Relaxed point defects in SnO3H6Cl4 (P21/c)

Each is one defect in a periodic cell, named by the atoms that it adds and removes. Nearby atoms may have rearranged, and its site needn't be the most stable one. Unless it was free, the lattice is the bulk crystal's, which may come from another functional.

S in place of one Cl atom (Cl31H48O24SSn8, charge -1), relaxed in r2SCAN+rVV10:
112
Lattice="12.4941 0 -0.0035 6.2471 -10.9235 -0.0018 -6.1991 0 -11.7718" pbc="T T T"
H 5.31 -8.633 -11.634
H -0.928 -8.529 -11.618
Cl -1.657 -4.386 -11.563
Cl 4.741 -4.41 -11.486
O 6.57 -1.733 -11.466
O 0.207 -1.534 -11.473
H 6.647 -9.462 -11.374
H 0.394 -9.368 -11.335
H 3.886 -7.006 -11.33
H 10.372 -6.704 -11.236
O 4.347 -7.649 -10.76
O 10.662 -7.491 -10.734
H 9.857 -7.911 -10.37
H 3.634 -8.152 -10.308
Cl -2.461 -1.35 -10.096
Cl 3.837 -1.239 -10.129
Sn -0.619 -2.85 -9.856
Sn 5.569 -2.822 -9.877
Cl 1.871 -9.324 -9.718
Cl 8.111 -9.313 -9.747
H 5.454 -7.018 -9.703
H -0.71 -6.933 -9.623
S 1.375 -4.068 -9.648
Cl 7.63 -4.038 -9.627
H 6.667 -5.981 -9.313
H 0.495 -5.821 -9.233
O 6.171 -6.787 -9.046
O 0.024 -6.703 -8.991
O 6.543 -1.365 -8.63
O 0.163 -1.268 -8.55
H 6.046 -0.573 -8.336
H -0.381 -0.5 -8.281
Cl 11.319 -9.437 -8.151
Cl 4.996 -9.426 -8.135
Cl 4.626 -3.982 -7.979
H 7.233 -1.639 -7.956
Cl -1.785 -3.968 -7.927
H 0.832 -1.502 -7.857
Sn 7.079 -8.277 -7.805
Sn 0.865 -8.203 -7.792
H 2.065 -3.093 -7.781
Cl 2.649 -6.722 -7.352
Cl 8.82 -6.727 -7.441
H 8.974 -2.856 -7.373
O 1.906 -2.512 -6.989
O 8.286 -2.327 -6.903
H 2.766 -2.208 -6.644
Cl 7.872 -9.966 -6.286
Cl 14.141 -9.917 -6.258
H -0.464 -3.986 -6.276
H 5.943 -4.007 -6.315
H 8.793 -1.714 -6.335
O 6.039 -7.238 -6.208
O 12.292 -7.228 -6.175
H 0.943 -3.27 -6.021
H 7.306 -3.249 -6.007
H 5.293 -7.758 -5.78
H 11.557 -7.775 -5.768
Cl 4.649 -1.131 -5.677
O 0.176 -3.755 -5.556
O 6.556 -3.77 -5.577
H 10.09 -9.391 -5.475
H 6.662 -7.004 -5.481
Cl -1.638 -1.022 -5.511
H 3.755 -9.279 -5.433
H 12.902 -6.987 -5.44
O 10.552 -8.759 -4.892
O 4.289 -8.686 -4.869
H 9.841 -8.25 -4.448
H 3.632 -8.135 -4.393
Cl 3.768 -4.264 -4.313
Cl 9.92 -4.23 -4.22
Sn 5.503 -2.69 -4.029
Sn 11.696 -2.693 -3.975
Cl 8.054 -7.086 -3.855
H 5.37 -9.365 -3.814
H 11.639 -9.362 -3.825
Cl 14.281 -7.015 -3.81
Cl 1.261 -1.472 -3.72
Cl 7.531 -1.436 -3.726
H 6.566 -10.42 -3.426
H 12.848 -10.405 -3.429
O 12.356 -9.597 -3.165
O 6.072 -9.618 -3.147
O 6.441 -4.097 -2.715
O 12.664 -4.143 -2.72
H 5.923 -4.873 -2.413
H 12.156 -4.918 -2.401
Cl 4.982 -6.925 -2.27
Cl 11.198 -6.95 -2.238
Cl 4.449 -1.502 -2.19
H 13.369 -3.87 -2.06
H 7.093 -3.799 -2.003
Cl 10.715 -1.585 -2.039
Sn 7.021 -8.143 -1.908
Sn 13.266 -8.13 -1.896
Cl 8.734 -9.736 -1.574
Cl 15.011 -9.69 -1.59
H 2.588 -2.607 -1.602
H 8.966 -2.933 -1.187
O 1.978 -3.16 -1.069
O 8.073 -3.189 -0.89
H 2.576 -3.712 -0.517
Cl 7.854 -6.487 -0.395
Cl 14.043 -6.473 -0.35
H 12.125 -1.5 -0.402
H 5.721 -1.306 -0.363
O 12.223 -9.184 -0.311
O 5.964 -9.118 -0.279
H 7.131 -2.003 -0.201
H 13.506 -2.249 -0.15
H 8.166 -3.688 -0.037

S in place of one Cl atom (Cl31H48O24SSn8, charge +1), relaxed in r2SCAN+rVV10:
112
Lattice="12.4941 0 -0.0035 6.2471 -10.9235 -0.0018 -6.1991 0 -11.7718" pbc="T T T"
H -0.858 -8.566 -11.694
H 4.959 -8.458 -11.556
Cl -1.577 -4.436 -11.5
Cl 4.716 -4.391 -11.485
O 0.276 -1.791 -11.464
H 6.002 -9.661 -11.411
H 0.463 -9.411 -11.44
O 6.536 -1.719 -11.445
H 10.359 -6.798 -11.291
H 3.743 -6.734 -11.167
Cl 8.301 -9.673 -10.773
O 10.709 -7.555 -10.784
O 4.154 -7.43 -10.619
H 9.933 -8.037 -10.443
H 3.411 -7.932 -10.216
Cl -2.429 -1.286 -10.065
Cl 3.78 -1.316 -10.062
Sn -0.697 -2.877 -9.872
Sn 5.568 -2.818 -9.854
Cl 1.849 -9.346 -9.721
H -0.735 -7.051 -9.651
H 5.284 -6.95 -9.631
Cl 1.362 -4.102 -9.634
Cl 7.616 -4.033 -9.586
H 6.591 -5.964 -9.32
H 0.459 -6.006 -9.231
O -0.053 -6.801 -8.96
O 6.074 -6.749 -9.027
O 0.315 -1.469 -8.598
O 6.512 -1.38 -8.586
Cl 5.157 -9.497 -8.437
H 6.012 -0.591 -8.288
H -0.213 -0.748 -8.207
Cl 11.294 -9.491 -8.111
Cl -1.695 -4.042 -7.982
Cl 4.588 -4.017 -7.966
H 1.024 -1.773 -7.951
H 7.228 -1.64 -7.933
Sn 0.856 -8.297 -7.753
Cl 8.812 -6.864 -7.798
Sn 6.858 -8.1 -7.62
Cl 2.637 -6.78 -7.413
H 2.734 -2.974 -7.392
H 8.954 -2.877 -7.385
O 2.08 -2.422 -6.912
O 8.309 -2.32 -6.902
Cl 7.875 -9.925 -6.484
H 8.855 -1.715 -6.362
Cl 14.176 -9.992 -6.255
H -0.352 -4.023 -6.285
H 5.898 -3.908 -6.285
H 2.621 -1.843 -6.337
O 12.353 -7.281 -6.131
O 5.883 -7.19 -6.046
H 1.042 -3.291 -6.012
H 7.286 -3.184 -5.977
H 11.595 -7.793 -5.71
H 5.117 -7.762 -5.621
O 0.269 -3.759 -5.568
O 6.521 -3.685 -5.553
Cl -1.527 -1.007 -5.649
Cl 4.641 -1.028 -5.571
H 3.646 -9.241 -5.464
H 10.148 -9.39 -5.448
H 12.974 -7.054 -5.401
H 6.517 -6.965 -5.308
O 4.208 -8.675 -4.891
O 10.555 -8.716 -4.876
H 9.818 -8.214 -4.469
H 3.566 -8.145 -4.362
Cl 3.758 -4.213 -4.259
Cl 9.957 -4.133 -4.293
Sn 5.489 -2.642 -3.969
Sn 11.756 -2.638 -4.028
H 5.392 -9.396 -3.86
Cl 8.038 -6.98 -3.938
H 11.601 -9.334 -3.754
Cl 1.322 -1.422 -3.765
Cl 7.53 -1.384 -3.681
Cl 14.307 -7.151 -3.642
H 6.623 -10.413 -3.479
H 12.757 -10.415 -3.328
O 6.166 -9.568 -3.266
O 12.289 -9.59 -3.075
O 6.459 -4.078 -2.712
O 12.673 -4.074 -2.744
H 12.171 -4.87 -2.463
H 5.965 -4.865 -2.404
Cl 4.987 -6.938 -2.302
Cl 11.165 -6.836 -2.262
H 7.18 -3.815 -2.068
H 13.373 -3.818 -2.073
Cl 4.485 -1.506 -2.059
Cl 10.776 -1.427 -2.144
Sn 7.056 -8.097 -1.976
Cl 8.806 -9.626 -1.677
Sn 13.114 -8.124 -1.729
H 2.641 -2.639 -1.503
H 8.913 -2.555 -1.541
S 14.787 -9.828 -1.021
O 1.957 -3.157 -1.027
O 8.279 -3.113 -1.044
H 2.457 -3.78 -0.464
H 8.835 -3.702 -0.497
O 6.032 -9.137 -0.372
Cl 7.803 -6.4 -0.442
H 5.835 -1.606 -0.422
H 12.096 -1.475 -0.382
O 11.768 -9.08 -0.289
Cl 13.927 -6.458 -0.185
H 7.256 -2.261 -0.129
H 13.475 -2.228 -0.132

S in place of one Cl atom (Cl31H48O24SSn8, charge +3), relaxed in r2SCAN+rVV10:
112
Lattice="12.4941 0 -0.0035 6.2471 -10.9235 -0.0018 -6.1991 0 -11.7718" pbc="T T T"
Cl -1.449 -4.25 -11.705
H -1.034 -8.775 -11.604
Cl 4.867 -4.283 -11.571
O 0.056 -1.222 -11.636
H 5.315 -8.509 -11.515
O 6.792 -1.696 -11.406
H 0.445 -9.374 -11.344
H 9.923 -7.383 -11.275
H 6.609 -9.397 -11.239
H 4.145 -6.668 -11.102
Cl 1.496 -5.612 -10.777
O 10.487 -7.979 -10.737
O 4.422 -7.463 -10.614
S 1.793 -3.671 -10.45
H 9.842 -8.565 -10.275
H 3.626 -7.859 -10.202
Cl 3.989 -1.16 -10.228
Sn -0.762 -2.603 -10.137
Cl -2.602 -1.208 -10.049
Sn 5.708 -2.76 -9.858
Cl 1.788 -9.102 -9.78
Cl 8.088 -9.486 -9.578
H 11.4 -7.31 -9.56
H 5.539 -7.021 -9.552
Cl 7.712 -4.067 -9.615
H 6.811 -6.036 -9.211
O -0.401 -6.948 -8.93
O 6.28 -6.804 -8.91
O 0.369 -1.33 -8.875
H -0.697 -6.083 -8.584
O 6.629 -1.357 -8.575
H -0.072 -0.492 -8.599
H 6.106 -0.583 -8.254
Cl -1.21 -4.034 -8.227
H 1.028 -1.638 -8.175
Cl 4.572 -3.92 -8.058
Cl 11.297 -9.673 -7.991
Cl 5.087 -9.495 -8.037
H 7.284 -1.675 -7.888
Sn 0.749 -8.292 -7.714
Sn 7.135 -8.295 -7.675
H 8.777 -3.141 -7.508
Cl 2.366 -6.594 -7.393
H 2.911 -2.595 -7.414
Cl 8.915 -6.786 -7.3
O 2.085 -2.172 -7.084
O 8.302 -2.537 -6.909
H 2.38 -1.39 -6.576
H 0.139 -4.284 -6.422
H 8.99 -2.026 -6.435
Cl 14.243 -9.964 -6.301
H 5.934 -4.168 -6.24
H 1.28 -3.207 -6.152
O 12.22 -7.303 -6.092
O 6.076 -7.204 -6.12
Cl 7.883 -9.946 -6.049
H 7.287 -3.366 -5.97
H 11.47 -7.815 -5.655
H 5.293 -7.679 -5.723
O 0.623 -3.833 -5.701
Cl -1.549 -1.205 -5.704
Cl 4.765 -1.067 -5.649
H 3.67 -9.186 -5.535
O 6.527 -3.859 -5.52
H 12.857 -7.08 -5.374
H 6.663 -6.93 -5.386
H 9.934 -9.298 -5.254
O 4.191 -8.654 -4.89
O 10.497 -8.706 -4.715
Cl 10.126 -4.481 -4.695
H 3.511 -8.137 -4.397
Cl 3.7 -4.314 -4.357
Sn 11.822 -2.927 -4.303
H 9.876 -8.137 -4.22
Sn 5.403 -2.721 -4.083
H 5.056 -9.399 -4.01
H 6.244 -10.573 -3.681
H 11.581 -9.345 -3.696
Cl 14.266 -7.068 -3.725
Cl 7.513 -1.475 -3.712
Cl 1.11 -1.506 -3.605
Cl 7.944 -6.994 -3.508
H 12.845 -10.34 -3.412
O 5.749 -9.799 -3.322
O 12.3 -9.615 -3.046
H 9.195 -1.767 -2.873
O 12.581 -4.221 -2.849
H 5.908 -5.004 -2.654
O 6.37 -4.137 -2.715
H 12.11 -5.045 -2.577
Cl 10.399 -1.847 -2.259
H 13.294 -3.939 -2.191
Cl 4.359 -1.564 -2.214
Sn 6.746 -8.506 -2.095
Cl 11.21 -6.91 -2.117
Cl 4.954 -6.974 -2.023
Sn 13.255 -8.16 -1.805
H 6.491 -3.832 -1.796
H 2.636 -2.958 -1.565
Cl 14.951 -9.791 -1.475
Cl 8.64 -9.719 -1.542
O 1.847 -3.358 -1.144
H 5.677 -1.145 -0.667
H 2.17 -4.081 -0.573
H 9.207 -3.209 -0.353
O 5.954 -9.267 -0.28
Cl 14.164 -6.534 -0.258
H 13.549 -2.266 -0.251
O 12.197 -9.101 -0.181
O 8.235 -3.094 -0.165
H 7.173 -1.355 -0.17
H 12.465 -1.055 -0.14

S in place of one Cl atom (Cl31H48O24SSn8, atomic moments summing to 0.6 μB), relaxed in r2SCAN+rVV10:
112
Lattice="12.4941 0 -0.0035 6.2471 -10.9235 -0.0018 -6.1991 0 -11.7718" pbc="T T T"
H -1.005 -8.766 -11.67
H 5.393 -8.661 -11.614
Cl 4.68 -4.446 -11.456
O 6.522 -1.754 -11.502
O 0.271 -1.713 -11.472
H 0.329 -9.596 -11.411
H 6.736 -9.478 -11.386
Cl -1.581 -4.407 -11.44
H 10.023 -7.198 -11.341
H 4.053 -7.011 -11.282
O 10.559 -7.778 -10.764
O 4.479 -7.681 -10.715
H 3.74 -8.179 -10.283
H 9.904 -8.294 -10.247
Cl -2.503 -1.187 -10.183
Cl 3.762 -1.246 -10.207
S 1.863 -9.215 -9.87
Sn -0.76 -2.757 -9.879
Sn 5.514 -2.791 -9.896
Cl 8.07 -9.389 -9.652
H -0.875 -7.033 -9.72
H 5.506 -7.049 -9.653
Cl 1.286 -3.989 -9.588
Cl 7.575 -3.997 -9.599
H 0.281 -5.946 -9.329
H 6.696 -5.988 -9.249
O 6.185 -6.776 -8.963
O -0.209 -6.743 -9.033
O 6.464 -1.309 -8.664
O 0.193 -1.315 -8.62
H 5.946 -0.528 -8.363
H -0.295 -0.518 -8.321
Cl 11.261 -9.491 -8.08
Cl 5.03 -9.442 -8.035
Cl -1.762 -3.881 -7.97
Cl 4.525 -3.904 -7.976
H 0.9 -1.586 -7.963
H 7.139 -1.586 -7.978
Sn 0.83 -8.226 -7.857
Sn 7.102 -8.252 -7.726
Cl 8.865 -6.719 -7.417
Cl 2.503 -6.597 -7.415
H 2.669 -2.786 -7.407
H 8.911 -2.773 -7.379
O 1.991 -2.264 -6.926
O 8.213 -2.26 -6.917
H 2.498 -1.653 -6.357
Cl 14.213 -9.915 -6.342
H -0.353 -3.995 -6.308
H 5.895 -4.005 -6.277
H 8.696 -1.631 -6.348
Cl 7.901 -9.914 -6.167
O 12.286 -7.253 -6.224
O 6.083 -7.196 -6.135
H 1.007 -3.214 -6.031
H 7.249 -3.209 -6.019
H 11.549 -7.773 -5.785
H 5.312 -7.695 -5.72
O 0.269 -3.737 -5.59
O 6.521 -3.737 -5.566
Cl -1.589 -1.028 -5.56
Cl 4.684 -1.026 -5.571
H 3.751 -9.189 -5.474
H 12.912 -6.993 -5.51
H 10.006 -9.272 -5.385
H 6.698 -6.969 -5.399
O 4.27 -8.614 -4.875
O 10.546 -8.67 -4.835
H 3.601 -8.084 -4.391
H 9.898 -8.125 -4.343
Cl 3.742 -4.221 -4.293
Cl 9.99 -4.246 -4.324
Sn 5.487 -2.665 -3.995
Sn 11.725 -2.682 -4.014
H 5.343 -9.317 -3.857
H 11.643 -9.332 -3.825
Cl 14.265 -6.983 -3.811
Cl 8.036 -6.985 -3.701
Cl 1.279 -1.465 -3.696
Cl 7.544 -1.453 -3.692
H 6.548 -10.381 -3.509
H 12.856 -10.383 -3.455
O 6.059 -9.586 -3.209
O 12.366 -9.581 -3.175
O 6.408 -4.12 -2.718
O 12.657 -4.136 -2.742
H 5.909 -4.918 -2.441
H 12.158 -4.928 -2.448
Cl 4.968 -6.921 -2.158
Cl 11.223 -6.935 -2.17
H 7.111 -3.871 -2.051
H 13.368 -3.879 -2.087
Cl 10.712 -1.565 -2.099
Cl 4.481 -1.523 -2.093
Sn 6.983 -8.199 -1.873
Sn 13.293 -8.133 -1.904
Cl 8.733 -9.754 -1.628
Cl 15.052 -9.676 -1.623
H 2.633 -2.665 -1.533
H 8.879 -2.698 -1.495
O 1.969 -3.199 -1.047
O 8.2 -3.212 -1.008
H 2.493 -3.794 -0.475
H 12.089 -1.523 -0.451
O 5.908 -9.31 -0.358
H 8.707 -3.8 -0.414
H 5.848 -1.473 -0.426
O 12.296 -9.209 -0.313
Cl 14.106 -6.495 -0.324
Cl 7.797 -6.672 -0.166
H 13.468 -2.272 -0.165
H 7.209 -2.245 -0.129

S in place of one Cl atom (Cl31H48O24SSn8, charge +2, atomic moments summing to 0.7 μB), relaxed in r2SCAN+rVV10:
112
Lattice="12.4941 0 -0.0035 6.2471 -10.9235 -0.0018 -6.1991 0 -11.7718" pbc="T T T"
H -1.052 -8.8 -11.728
H 5.381 -8.594 -11.644
H 0.335 -9.587 -11.513
Cl -1.574 -4.396 -11.489
Cl 4.762 -4.409 -11.522
O 0.281 -1.685 -11.539
H 6.713 -9.415 -11.37
O 6.473 -1.698 -11.428
H 9.931 -7.356 -11.346
H 4.191 -6.757 -11.224
Cl 1.515 -5.492 -10.989
O 10.502 -7.945 -10.805
O 4.444 -7.556 -10.728
H 9.862 -8.526 -10.331
H 3.637 -7.936 -10.322
Cl 3.655 -1.452 -10.057
Cl -2.497 -1.195 -10.085
Sn -0.759 -2.735 -9.984
Cl 1.719 -9.056 -9.874
Sn 5.582 -2.843 -9.837
Cl 8.079 -9.496 -9.673
H 11.417 -7.225 -9.667
H 5.553 -7.071 -9.674
S 1.589 -4.038 -9.694
Cl 7.661 -4.029 -9.635
H 6.8 -6.051 -9.322
O -0.429 -6.836 -8.999
O 6.282 -6.83 -9.028
O 0.314 -1.421 -8.68
O 6.498 -1.386 -8.6
H -0.897 -6.139 -8.496
H -0.145 -0.595 -8.405
H 5.988 -0.601 -8.289
Cl 11.246 -9.637 -8.085
Cl 5.063 -9.477 -8.085
Cl 4.625 -4.059 -7.961
Cl -1.498 -4.028 -8.035
H 0.986 -1.71 -7.991
H 7.193 -1.661 -7.93
Sn 0.704 -8.259 -7.809
Sn 7.134 -8.305 -7.769
Cl 2.337 -6.556 -7.518
H 8.858 -2.96 -7.464
Cl 8.903 -6.774 -7.409
H 2.851 -2.859 -7.275
O 2.063 -2.379 -6.937
O 8.285 -2.382 -6.926
Cl 14.205 -9.899 -6.384
H 8.896 -1.827 -6.399
H 2.44 -1.673 -6.374
Cl 7.912 -9.945 -6.18
O 12.181 -7.254 -6.192
O 6.09 -7.192 -6.213
H -0.258 -4.094 -6.218
H 5.939 -4.051 -6.225
H 1.094 -3.316 -5.95
H 7.296 -3.265 -5.967
H 5.314 -7.66 -5.796
H 11.457 -7.787 -5.727
H 3.712 -9.18 -5.604
Cl -1.536 -1.118 -5.643
Cl 4.675 -1.058 -5.603
H 12.822 -6.985 -5.493
H 6.678 -6.882 -5.494
O 0.35 -3.814 -5.502
O 6.552 -3.765 -5.511
H 9.952 -9.287 -5.348
O 4.214 -8.63 -4.963
O 10.51 -8.69 -4.81
H 3.522 -8.129 -4.469
H 9.887 -8.134 -4.302
Cl 10.015 -4.243 -4.292
Cl 3.788 -4.232 -4.185
H 5.147 -9.379 -4.119
Sn 11.768 -2.696 -3.996
Sn 5.504 -2.631 -3.995
Cl 14.29 -6.996 -3.856
H 6.366 -10.541 -3.784
H 11.647 -9.343 -3.805
Cl 7.563 -1.402 -3.752
Cl 1.31 -1.417 -3.748
Cl 7.984 -6.985 -3.601
O 5.885 -9.735 -3.471
H 12.874 -10.377 -3.446
O 12.382 -9.573 -3.168
O 12.71 -4.091 -2.699
O 6.478 -4.032 -2.674
H 12.234 -4.901 -2.417
H 5.971 -4.79 -2.33
Sn 6.784 -8.475 -2.163
Cl 11.258 -6.896 -2.203
H 7.216 -3.761 -2.061
Cl 10.8 -1.467 -2.132
Cl 4.503 -1.446 -2.097
Cl 5.041 -6.907 -2.021
H 13.397 -3.799 -2.03
Sn 13.316 -8.116 -1.925
H 8.781 -2.363 -1.696
Cl 15.063 -9.676 -1.626
Cl 8.695 -9.599 -1.499
H 2.634 -2.565 -1.492
O 8.339 -2.995 -1.09
O 1.953 -3.072 -1
H 9.087 -3.455 -0.653
H 5.863 -1.461 -0.513
O 5.882 -9.329 -0.432
Cl 14.181 -6.479 -0.364
H 2.449 -3.689 -0.43
H 12.026 -1.521 -0.383
O 12.291 -9.143 -0.312
H 7.273 -2.145 -0.186
H 13.447 -2.17 -0.102
